Relaxed structures: Immm Na2PtO2(001) on F-43m ZnTe(100)

8 cells of Na2PtO2(001) on 6 of ZnTe(100), with [100] along [001]; the film is strained by +0.6% and −3.0% in the plane and +1.6% along its normal. The learned potential PET-MAD placed the film on the substrate, for up to three pairs of terminations. DFT then relaxed up to 6 Å on each side of the interface, with the rest of the substrate held and the rest of the film rigid, and the same atoms of each slab alone.

The interface (64 Na, 64 O, 32 Pt, 36 Te and 36 Zn atoms), relaxed in r2SCAN+rVV10:
232
Lattice="4.303 4.303 0 -12.909 12.909 0 0 0 51.84" pbc="T T F"
Te 0.005 6.438 6.513
Te -4.298 10.741 6.513
Te -8.601 15.044 6.513
Zn -1.569 6.461 8.44
Zn 1.576 6.464 8.445
Zn -5.872 10.764 8.44
Zn -2.727 10.767 8.445
Zn -10.175 15.067 8.44
Zn -7.03 15.07 8.445
Te -2.152 4.312 9.836
Te 2.153 4.307 9.834
Te -6.455 8.615 9.836
Te -2.15 8.61 9.834
Te -10.758 12.918 9.836
Te -6.453 12.913 9.834
Zn 0 0.021 11.375
Zn -4.303 4.324 11.375
Zn 0.001 4.281 11.372
Zn -8.606 8.627 11.375
Zn -4.302 8.584 11.372
Zn -8.605 12.887 11.372
Te 0 2.151 12.886
Te -4.303 6.455 12.886
Te 0 6.455 12.886
Te -8.606 10.758 12.886
Te -4.303 10.758 12.886
Te -8.606 15.06 12.886
Zn -2.151 2.151 14.407
Zn 2.151 2.151 14.407
Zn -6.455 6.454 14.407
Zn -2.151 6.454 14.407
Zn -10.758 10.758 14.407
Zn -6.455 10.757 14.407
Te -2.151 4.303 15.929
Te 2.152 4.303 15.929
Te -6.455 8.606 15.929
Te -2.151 8.606 15.929
Te -10.758 12.909 15.929
Te -6.455 12.909 15.929
Zn 0 0 17.45
Zn -4.303 4.303 17.45
Zn 0 4.303 17.45
Zn -8.606 8.606 17.45
Zn -4.303 8.606 17.45
Zn -8.606 12.909 17.45
Te 0 2.151 18.971
Te -4.303 6.455 18.971
Te 0 6.455 18.971
Te -8.606 10.758 18.971
Te -4.303 10.758 18.971
Te -8.606 15.06 18.971
Zn -2.132 6.439 20.492
Zn 2.132 6.47 20.492
Zn -6.439 10.761 20.475
Zn -2.175 10.772 20.496
Zn -10.734 15.043 20.495
Zn -6.472 15.063 20.48
Te 2.135 4.311 22.011
Te -6.487 8.636 22.015
Te -2.13 8.596 22.014
Te -10.727 12.886 22.023
Te -6.455 12.908 22.008
Te -2.148 4.303 22.083
Zn -0.007 0.606 23.317
Zn -4.299 8.02 23.313
Zn 0.012 3.58 23.39
Zn -4.301 5.014 23.395
Zn -8.646 9.331 23.357
Zn -8.562 12.18 23.358
Te 0.405 2.038 25.339
Te -4.758 6.574 25.312
Te -8.653 10.756 25.443
Na 2.657 5.917 27.754
Na -2.789 7.14 27.752
Na -6.069 10.371 27.781
Na -9.353 13.478 27.837
Na -7.061 15.529 27.8
Na -8.082 8.121 27.864
Na 0.395 3.86 27.953
Na -4.833 4.896 27.976
O 2.083 2.269 28.166
O -3.225 3.263 28.166
O -1.17 5.525 28.164
O -6.495 6.519 28.162
O -4.435 8.771 28.157
O -9.69 9.716 28.2
O -7.646 11.995 28.198
O -12.883 12.924 28.163
Pt 1.03 1.162 29.493
Pt 3.182 3.316 29.494
Pt -2.206 4.402 29.49
Pt -0.053 6.552 29.494
Pt -5.455 7.637 29.487
Pt -3.301 9.782 29.489
Pt -8.671 10.856 29.524
Pt -6.516 13.004 29.531
O -0.031 0.076 30.857
O 2.052 2.291 30.856
O -3.256 3.305 30.857
O -1.169 5.513 30.857
O -6.486 6.518 30.853
O -4.402 8.731 30.852
O -9.706 9.747 30.887
O -7.635 11.966 30.888
Na -1.656 1.697 31.149
Na -2.774 7.113 31.149
Na 0.455 3.89 31.181
Na -4.885 4.921 31.183
Na -8.108 8.145 31.171
Na -6.003 10.342 31.159
Na -11.334 11.377 31.162
Na -9.229 13.574 31.167
Na 1.012 1.18 32.589
Na 3.167 3.334 32.587
Na -2.211 4.409 32.588
Na -0.06 6.56 32.586
Na -5.444 7.629 32.586
Na -3.296 9.777 32.584
Na -8.67 10.858 32.611
Na -6.519 13.01 32.606
O -0.602 2.791 32.904
O 1.551 4.945 32.904
O -3.827 6.02 32.904
O -1.678 8.169 32.904
O -7.052 9.243 32.905
O -4.902 11.394 32.905
O -10.286 12.476 32.906
O -8.133 14.627 32.905
Pt -1.678 1.717 34.257
Pt 0.474 3.868 34.257
Pt -4.905 4.944 34.257
Pt -2.753 7.095 34.257
Pt -8.132 8.171 34.257
Pt -5.981 10.323 34.257
Pt -11.359 11.398 34.257
Pt -9.208 13.55 34.257
O -0.604 2.793 35.62
O 1.548 4.944 35.62
O -3.831 6.02 35.62
O -1.679 8.171 35.62
O -7.058 9.247 35.62
O -4.907 11.399 35.62
O -10.285 12.474 35.62
O -8.134 14.626 35.62
Na 1.01 1.179 35.924
Na 3.161 3.331 35.924
Na -2.217 4.406 35.924
Na -0.066 6.558 35.924
Na -5.445 7.633 35.924
Na -3.293 9.785 35.924
Na -8.672 10.861 35.924
Na -6.52 13.012 35.924
Na -1.679 1.717 37.338
Na 0.472 3.868 37.338
Na -4.906 4.944 37.338
Na -2.755 7.095 37.338
Na -8.134 8.171 37.338
Na -5.982 10.323 37.338
Na -11.361 11.398 37.338
Na -9.209 13.55 37.338
O -0.067 0.103 37.642
O 2.085 2.254 37.642
O -3.294 3.33 37.642
O -1.142 5.482 37.642
O -6.521 6.557 37.642
O -4.369 8.709 37.642
O -9.748 9.785 37.642
O -7.597 11.936 37.642
Pt 1.012 1.179 39.005
Pt 3.163 3.33 39.005
Pt -2.216 4.406 39.005
Pt -0.064 6.558 39.005
Pt -5.443 7.633 39.005
Pt -3.291 9.785 39.005
Pt -8.67 10.861 39.005
Pt -6.518 13.012 39.005
O -0.066 0.103 40.368
O 2.086 2.255 40.368
O -3.293 3.33 40.368
O -1.141 5.482 40.368
O -6.52 6.558 40.368
O -4.369 8.709 40.368
O -9.748 9.785 40.368
O -7.596 11.937 40.368
Na -1.677 1.718 40.7
Na 0.474 3.87 40.7
Na -4.904 4.946 40.7
Na -2.753 7.097 40.7
Na -8.132 8.173 40.7
Na -5.98 10.324 40.7
Na -11.359 11.4 40.7
Na -9.207 13.552 40.7
Na 1.007 1.177 42.087
Na 3.158 3.329 42.087
Na -2.221 4.404 42.087
Na -0.069 6.556 42.087
Na -5.448 7.632 42.087
Na -3.296 9.783 42.087
Na -8.675 10.859 42.087
Na -6.524 13.01 42.087
O -0.603 2.797 42.446
O 1.549 4.949 42.446
O -3.83 6.024 42.446
O -1.679 8.176 42.446
O -7.057 9.252 42.446
O -4.906 11.403 42.446
O -10.285 12.479 42.446
O -8.133 14.63 42.446
Pt -1.672 1.715 43.818
Pt 0.48 3.866 43.818
Pt -4.899 4.942 43.818
Pt -2.748 7.094 43.818
Pt -8.126 8.169 43.818
Pt -5.975 10.321 43.818
Pt -11.354 11.397 43.818
Pt -9.202 13.548 43.818
O -0.595 2.788 45.16
O 1.556 4.94 45.16
O -3.822 6.015 45.16
O -1.671 8.167 45.16
O -7.05 9.243 45.16
O -4.898 11.394 45.16
O -10.277 12.47 45.16
O -8.125 14.621 45.16
Na 1.007 1.163 45.313
Na 3.158 3.315 45.313
Na -2.22 4.391 45.313
Na -0.069 6.542 45.313
Na -5.448 7.618 45.313
Na -3.296 9.77 45.313
Na -8.675 10.845 45.313
Na -6.523 12.997 45.313

The strained slab of Immm Na2PtO2(001) alone (64 Na, 64 O and 32 Pt atoms), relaxed in r2SCAN+rVV10:
160
Lattice="4.303 4.303 0 -12.909 12.909 0 0 0 30.72" pbc="T T F"
Na -1.688 1.701 6.708
Na 0.459 3.857 6.709
Na -4.921 4.922 6.709
Na -2.774 7.078 6.708
Na -8.142 8.156 6.708
Na -5.995 10.312 6.709
Na -11.369 11.383 6.709
Na -9.222 13.539 6.708
O -0.062 0.099 6.839
O 2.085 2.255 6.839
O -3.291 3.325 6.839
O -1.144 5.48 6.839
O -6.519 6.551 6.839
O -4.372 8.707 6.839
O -9.743 9.781 6.839
O -7.596 11.937 6.839
Pt 1.01 1.178 8.186
Pt 3.162 3.329 8.186
Pt -2.219 4.403 8.186
Pt -0.067 6.555 8.186
Pt -5.447 7.63 8.186
Pt -3.295 9.781 8.186
Pt -8.671 10.86 8.186
Pt -6.52 13.011 8.186
O -0.064 0.101 9.557
O 2.084 2.256 9.557
O -3.293 3.326 9.557
O -1.145 5.481 9.557
O -6.521 6.553 9.557
O -4.373 8.708 9.557
O -9.746 9.783 9.557
O -7.598 11.938 9.557
Na -1.678 1.716 9.908
Na 0.471 3.869 9.908
Na -4.905 4.943 9.908
Na -2.756 7.097 9.908
Na -8.132 8.17 9.908
Na -5.983 10.324 9.908
Na -11.359 11.397 9.908
Na -9.21 13.551 9.908
Na 1.011 1.179 11.299
Na 3.162 3.33 11.299
Na -2.218 4.404 11.299
Na -0.067 6.556 11.299
Na -5.446 7.631 11.299
Na -3.295 9.782 11.299
Na -8.671 10.861 11.299
Na -6.519 13.012 11.3
O -0.603 2.792 11.628
O 1.549 4.944 11.628
O -3.83 6.02 11.628
O -1.678 8.171 11.628
O -7.057 9.247 11.628
O -4.906 11.398 11.628
O -10.284 12.474 11.628
O -8.133 14.626 11.628
Pt -1.679 1.717 12.982
Pt 0.473 3.869 12.982
Pt -4.906 4.944 12.982
Pt -2.754 7.096 12.982
Pt -8.133 8.172 12.982
Pt -5.982 10.323 12.982
Pt -11.36 11.399 12.982
Pt -9.209 13.55 12.982
O -0.605 2.793 14.346
O 1.547 4.945 14.346
O -3.832 6.02 14.346
O -1.68 8.172 14.346
O -7.059 9.248 14.346
O -4.908 11.399 14.346
O -10.286 12.475 14.346
O -8.135 14.626 14.346
Na 1.009 1.179 14.65
Na 3.16 3.331 14.65
Na -2.218 4.407 14.65
Na -0.067 6.558 14.65
Na -5.446 7.634 14.65
Na -3.294 9.786 14.65
Na -8.673 10.861 14.65
Na -6.521 13.013 14.65
Na -1.68 1.717 16.064
Na 0.471 3.869 16.064
Na -4.907 4.944 16.064
Na -2.756 7.096 16.064
Na -8.135 8.172 16.064
Na -5.983 10.323 16.064
Na -11.362 11.399 16.064
Na -9.21 13.55 16.064
O -0.068 0.103 16.368
O 2.084 2.255 16.368
O -3.295 3.331 16.368
O -1.143 5.482 16.368
O -6.522 6.558 16.368
O -4.37 8.709 16.368
O -9.749 9.785 16.368
O -7.598 11.937 16.368
Pt 1.011 1.179 17.73
Pt 3.162 3.331 17.73
Pt -2.216 4.407 17.73
Pt -0.065 6.558 17.73
Pt -5.444 7.634 17.73
Pt -3.292 9.785 17.73
Pt -8.671 10.861 17.73
Pt -6.52 13.012 17.73
O -0.067 0.104 19.094
O 2.085 2.255 19.094
O -3.294 3.331 19.094
O -1.142 5.482 19.094
O -6.521 6.558 19.094
O -4.37 8.71 19.094
O -9.748 9.785 19.094
O -7.597 11.937 19.094
Na -1.678 1.719 19.426
Na 0.473 3.87 19.426
Na -4.905 4.946 19.426
Na -2.754 7.098 19.426
Na -8.133 8.173 19.426
Na -5.981 10.325 19.426
Na -11.36 11.4 19.426
Na -9.209 13.552 19.426
Na 1.006 1.178 20.813
Na 3.157 3.329 20.813
Na -2.222 4.405 20.813
Na -0.07 6.556 20.813
Na -5.449 7.632 20.813
Na -3.297 9.784 20.813
Na -8.676 10.859 20.813
Na -6.525 13.011 20.813
O -0.604 2.798 21.172
O 1.548 4.949 21.172
O -3.831 6.025 21.172
O -1.68 8.176 21.172
O -7.058 9.252 21.172
O -4.907 11.403 21.172
O -10.286 12.479 21.172
O -8.134 14.631 21.172
Pt -1.673 1.716 22.544
Pt 0.479 3.867 22.544
Pt -4.9 4.943 22.544
Pt -2.749 7.094 22.544
Pt -8.127 8.17 22.544
Pt -5.976 10.322 22.544
Pt -11.355 11.397 22.544
Pt -9.203 13.549 22.544
O -0.596 2.789 23.886
O 1.555 4.94 23.886
O -3.823 6.016 23.886
O -1.672 8.167 23.886
O -7.051 9.243 23.886
O -4.899 11.395 23.886
O -10.278 12.47 23.886
O -8.126 14.622 23.886
Na 1.006 1.164 24.039
Na 3.157 3.316 24.039
Na -2.221 4.391 24.039
Na -0.07 6.543 24.039
Na -5.449 7.619 24.039
Na -3.297 9.77 24.039
Na -8.676 10.846 24.039
Na -6.524 12.997 24.039
